Relaxed surfaces of Ba2NiWO6 (Fm-3m)

Miller indices refer to the conventional cell with roughly a = 8.1 Å. A slab's termination, or an adsorbate's site, needn't be the most stable one. Unless it was free, the lattice is the bulk crystal's, which may come from another functional.

A (110) slab with H added as an adsorbate (12 Ba, 1 H, 6 Ni, 36 O and 6 W atoms, net moment 1 μB), relaxed in r2SCAN+U with the first 16 atoms held:
61
Lattice="9.9045 0 0 -3.3015 9.3381 0 0 0 24.2458" pbc="T T F"
O 0.836 1.194 6.724
O 2.452 3.481 6.722
O 4.137 5.863 6.724
O 5.754 8.15 6.723
W 1.645 2.337 7.835
W 4.947 7.006 7.835
Ba 8.389 1.071 8.019
O 3.287 1.177 8.016
O 0.003 3.498 8.017
Ba 4.806 3.604 8.019
Ba 1.786 5.74 8.02
O 6.588 5.846 8.017
O 3.304 8.168 8.018
Ba -1.797 8.273 8.02
Ni 4.947 0.002 8.341
Ni 8.249 4.67 8.341
O 0.846 1.205 9.383
O 2.442 3.466 9.377
O 4.147 5.88 9.384
O 5.738 8.129 9.399
O 5.841 1.259 9.462
O 7.367 3.415 9.473
O -0.776 5.931 9.472
O 0.751 8.093 9.474
Ba 3.419 8.089 10.849
Ni -0.002 0.012 10.883
O 8.157 1.219 10.873
Ba 3.159 1.269 10.879
W 6.598 2.334 10.869
Ba 0.132 3.405 10.877
O 5.043 3.45 10.862
Ni 3.284 4.659 10.853
O 1.558 5.914 10.859
Ba 6.474 5.923 10.862
W -0.009 7.01 10.868
O -1.583 8.103 10.877
O 5.812 1.262 12.23
O 7.383 3.41 12.244
O -0.757 5.911 12.244
O 0.74 8.1 12.246
O 0.844 1.208 12.379
O 2.448 3.478 12.353
O 4.121 5.862 12.358
O 5.762 8.168 12.465
Ni 8.24 4.681 13.407
Ni 1.691 9.313 13.41
Ba 8.39 1.112 13.735
O 3.276 1.201 13.72
O 0.017 3.507 13.722
Ba 4.825 3.59 13.717
Ba 1.756 5.731 13.713
O 6.637 5.803 13.717
Ba -1.765 8.275 13.722
W 4.894 6.962 13.822
O 3.277 8.237 13.771
W 1.667 2.339 13.914
O 2.474 3.518 15.003
O 0.854 1.226 15.05
O 4.19 5.943 15.098
O 5.84 8.239 15.162
H 5.669 7.991 16.072

A (110) slab with H added as an adsorbate (12 Ba, 1 H, 6 Ni, 36 O and 6 W atoms, net moment 1 μB), relaxed in r2SCAN+U with the first 16 atoms held:
61
Lattice="9.9045 0 0 -3.3015 9.3381 0 0 0 24.2458" pbc="T T F"
O 0.836 1.194 6.724
O 2.452 3.481 6.722
O 4.137 5.863 6.724
O 5.754 8.15 6.723
W 1.645 2.337 7.835
W 4.947 7.006 7.835
Ba 8.389 1.071 8.019
O 3.287 1.177 8.016
O 0.003 3.498 8.017
Ba 4.806 3.604 8.019
Ba 1.786 5.74 8.02
O 6.588 5.846 8.017
O 3.304 8.168 8.018
Ba -1.797 8.273 8.02
Ni 4.947 0.002 8.341
Ni 8.249 4.67 8.341
O 0.845 1.209 9.382
O 2.442 3.469 9.382
O 4.15 5.883 9.391
O 5.74 8.131 9.391
O 5.832 1.251 9.475
O 7.368 3.414 9.472
O -0.768 5.915 9.48
O 0.76 8.083 9.467
Ba 3.169 1.26 10.845
Ba 3.384 8.111 10.803
Ni 9.901 0.004 10.864
O 8.168 1.229 10.884
W 6.607 2.355 10.883
Ba 0.141 3.401 10.86
O 5.038 3.462 10.864
Ni 3.296 4.669 10.864
O 1.563 5.895 10.885
Ba 6.463 5.934 10.876
W -0.019 6.991 10.883
O -1.586 8.102 10.863
O 5.819 1.235 12.243
O 0.779 8.113 12.235
O 7.323 3.381 12.279
O -0.745 5.98 12.285
O 0.864 1.172 12.364
O 2.483 3.462 12.363
O 4.176 5.937 12.406
O 5.697 8.091 12.406
Ni 4.85 0.072 13.391
Ni -1.54 4.591 13.462
O 3.296 1.169 13.736
Ba 8.423 1.206 13.713
O 0.097 3.433 13.699
Ba 4.816 3.633 13.705
Ba 1.671 5.663 13.714
Ba -1.822 8.254 13.704
O 3.184 8.253 13.802
W 1.674 2.317 13.919
W 4.69 7.187 13.895
O 6.713 5.756 13.968
H 6.671 5.788 14.932
O 0.863 1.168 15.029
O 2.488 3.464 15.029
O 4.14 5.896 15.009
O 5.726 8.136 15.008

A (110) slab with H added as an adsorbate (12 Ba, 1 H, 6 Ni, 36 O and 6 W atoms, net moment 1 μB), relaxed in r2SCAN+U with the first 16 atoms held:
61
Lattice="9.9045 0 0 -3.3015 9.3381 0 0 0 24.2458" pbc="T T F"
O 0.836 1.194 6.724
O 2.452 3.481 6.722
O 4.137 5.863 6.724
O 5.754 8.15 6.723
W 1.645 2.337 7.835
W 4.947 7.006 7.835
Ba 8.389 1.071 8.019
O 3.287 1.177 8.016
O 0.003 3.498 8.017
Ba 4.806 3.604 8.019
Ba 1.786 5.74 8.02
O 6.588 5.846 8.017
O 3.304 8.168 8.018
Ba -1.797 8.273 8.02
Ni 4.947 0.002 8.341
Ni 8.249 4.67 8.341
O 0.848 1.207 9.382
O 7.357 3.402 9.446
O 2.445 3.466 9.381
O 4.145 5.886 9.391
O 5.736 8.136 9.39
O 5.825 1.239 9.502
O -0.76 5.931 9.451
O 0.769 8.095 9.495
Ba 0.127 3.411 10.84
Ba 6.485 5.918 10.846
Ba 3.401 8.099 10.814
Ni -0.003 0.006 10.863
O 8.163 1.222 10.889
Ba 3.158 1.267 10.857
W 6.592 2.337 10.888
O 5.028 3.451 10.867
Ni 3.294 4.668 10.863
O 1.568 5.902 10.888
W -0.007 7.011 10.888
O -1.579 8.114 10.865
O 7.388 3.495 12.208
O -0.831 5.881 12.214
O 5.892 1.343 12.316
O 0.7 8.008 12.31
O 0.821 1.206 12.364
O 2.436 3.492 12.364
O 4.223 5.905 12.402
O 5.744 8.056 12.401
Ni 4.869 0.058 13.399
Ni -1.501 4.563 13.443
O 3.234 1.214 13.693
Ba 8.41 1.158 13.71
O 0.029 3.479 13.742
Ba 4.808 3.592 13.707
Ba 1.71 5.69 13.71
Ba -1.784 8.275 13.707
O 3.238 8.215 13.768
W 1.695 2.302 13.916
W 4.721 7.166 13.883
O 6.86 5.651 14.066
O 0.826 1.194 15.026
O 2.45 3.491 15.025
H 6.745 5.732 15.02
O 4.2 5.858 14.998
O 5.782 8.094 14.996

A (110) slab with H added as an adsorbate (12 Ba, 1 H, 6 Ni, 36 O and 6 W atoms, net moment 1 μB), relaxed in r2SCAN+U with the first 16 atoms held:
61
Lattice="9.9045 0 0 -3.3015 9.3381 0 0 0 24.2458" pbc="T T F"
O 0.836 1.194 6.724
O 2.452 3.481 6.722
O 4.137 5.863 6.724
O 5.754 8.15 6.723
W 1.645 2.337 7.835
W 4.947 7.006 7.835
Ba 8.389 1.071 8.019
O 3.287 1.177 8.016
O 0.003 3.498 8.017
Ba 4.806 3.604 8.019
Ba 1.786 5.74 8.02
O 6.588 5.846 8.017
O 3.304 8.168 8.018
Ba -1.797 8.273 8.02
Ni 4.947 0.002 8.341
Ni 8.249 4.67 8.341
O 0.847 1.206 9.382
O 2.441 3.463 9.38
O 4.15 5.882 9.391
O 5.739 8.129 9.4
O 5.826 1.245 9.486
O 7.354 3.415 9.461
O -0.766 5.934 9.459
O 0.773 8.102 9.498
Ni 3.278 4.648 10.845
Ba 6.523 5.909 10.817
Ba 3.411 8.106 10.827
Ni 0.002 0.016 10.873
O 8.152 1.216 10.872
Ba 3.151 1.272 10.878
W 6.585 2.331 10.883
Ba 0.112 3.42 10.865
O 5.02 3.44 10.867
O 1.576 5.912 10.871
W 0.006 7.016 10.886
O -1.567 8.122 10.873
O 7.378 3.454 12.221
O -0.797 5.883 12.22
O 5.872 1.32 12.3
O 0.709 8.01 12.315
O 0.811 1.24 12.368
O 2.424 3.516 12.371
O 4.194 5.847 12.356
O 5.811 8.142 12.458
Ni 8.244 4.666 13.407
Ni 1.662 9.329 13.403
Ba 8.358 1.089 13.697
O 3.201 1.232 13.702
O -0.035 3.524 13.742
Ba 4.785 3.491 13.738
Ba 1.714 5.723 13.729
O 6.595 5.832 13.706
O 3.402 8.083 13.667
Ba -1.736 8.29 13.703
W 4.907 6.901 13.756
W 1.624 2.336 13.918
O 0.793 1.213 15.038
O 2.422 3.514 15.02
O 4.22 5.888 15.057
O 5.802 8.145 15.115
H 5.629 7.889 16.023

A (110) slab (12 Ba, 6 Ni, 36 O and 6 W atoms), relaxed in r2SCAN+U with the first 16 atoms held:
60
Lattice="9.9045 0 0 -3.3015 9.3381 0 0 0 24.2458" pbc="T T F"
O 0.836 1.194 6.724
O 2.452 3.481 6.722
O 4.137 5.863 6.724
O 5.754 8.15 6.723
W 1.645 2.337 7.835
W 4.947 7.006 7.835
Ba 8.389 1.071 8.019
O 3.287 1.177 8.016
O 0.003 3.498 8.017
Ba 4.806 3.604 8.019
Ba 1.786 5.74 8.02
O 6.588 5.846 8.017
O 3.304 8.168 8.018
Ba -1.797 8.273 8.02
Ni 4.947 0.002 8.341
Ni 8.249 4.67 8.341
O 0.847 1.208 9.38
O 2.443 3.466 9.379
O 4.148 5.877 9.38
O 5.745 8.135 9.379
O 5.831 1.256 9.482
O 7.362 3.42 9.483
O -0.773 5.923 9.485
O 0.758 8.088 9.481
Ni 9.898 0.003 10.872
O 8.158 1.234 10.871
Ba 3.154 1.27 10.872
W 6.596 2.337 10.872
Ba 0.135 3.405 10.872
O 5.037 3.44 10.872
Ni 3.295 4.672 10.872
O 1.554 5.902 10.871
Ba 6.455 5.939 10.871
W -0.007 7.006 10.872
O -1.566 8.109 10.872
Ba 3.435 8.074 10.872
O 5.832 1.254 12.259
O 7.363 3.419 12.261
O -0.77 5.924 12.262
O 0.761 8.088 12.258
O 0.847 1.207 12.366
O 2.444 3.465 12.363
O 4.148 5.876 12.365
O 5.745 8.135 12.364
Ni 4.945 0.003 13.405
Ni 8.246 4.672 13.403
Ba 8.385 1.07 13.721
O 3.285 1.175 13.728
O 0.001 3.496 13.726
Ba 4.803 3.604 13.722
Ba 1.784 5.74 13.72
O 6.586 5.847 13.727
O 3.303 8.168 13.728
Ba -1.798 8.273 13.723
W 1.642 2.337 13.911
W 4.946 7.006 13.91
O 0.837 1.195 15.024
O 2.453 3.482 15.019
O 4.138 5.864 15.023
O 5.755 8.15 15.02
